Crystal record: AgSbH6 (Fm-3m)

This crystal was derived from CuSbF6 (Fm-3m; itself a constructed crystal) by replacing Cu by Ag, then replacing F by H.

r2SCAN: meta-GGA DFT (VASP), gave the structure
PBEsol: plane-wave DFT (GPAW), relaxed for itself
SevenNet-0: machine-learned potential, relaxed for itself

Computing times, on virtual CPUs of a shared Intel Xeon server
Method | k-points | One run
r2SCAN (VASP) | 8×8×8 | not given
r2SCAN (GPAW) | 8×8×8 | 94 s on 4 CPUs
PBEsol (GPAW) | 8×8×8 | 70 s on 2 CPUs
rSCAN (GPAW) | 8×8×8 | 3.3 min on 2 CPUs
HLE17 (VASP) | 8×8×8 | not given
HSE06 (VASP) | 8×8×8 | not given
HSEsol (VASP) | 5×5×5 | not given
SevenNet-0 | n/a | under 1 s on 1 CPU
One run is the wall time to compute the 8-atom cell from scratch, at fixed geometry with those k-points, plus any analysis of its bands, orbitals and charges, which differs between methods. HSE06 (VASP) takes its exact exchange from every second k-point along each axis.

The density of states is a broadened average over interpolated bands, and can be 20% or more from the value at the Fermi level itself.

data_AgSbH6
_symmetry_space_group_name_H-M 'Fm-3m'
_symmetry_Int_Tables_number 225
_cell_length_a 7.433
_cell_length_b 7.433
_cell_length_c 7.433
_cell_angle_alpha 90
_cell_angle_beta 90
_cell_angle_gamma 90
loop_
_atom_site_label
_atom_site_fract_x
_atom_site_fract_y
_atom_site_fract_z
H1 0 0 0.2475
Ag1 0 0 0
Sb1 0 0 0.5

Property | Method and value
Formation energy (eV/atom) | r2SCAN gives 0.428, PBEsol gives 0.358, SevenNet-0 gives 0.276
Volume per atom (Å³) | r2SCAN gives 12.83, PBEsol gives 12.73, SevenNet-0 gives 11.30
Bulk modulus (GPa) | SevenNet-0 gives 107
Density of states within 0.4 eV of E_F (states/eV per atom) | r2SCAN gives 0.13, PBEsol gives 0.13

It has no band gap in r2SCAN. It has none in HSE06 either.

At 0 K, SevenNet-0 finds no imaginary vibration in a supercell of 64 atoms. In r2SCAN it is unstable against its elements.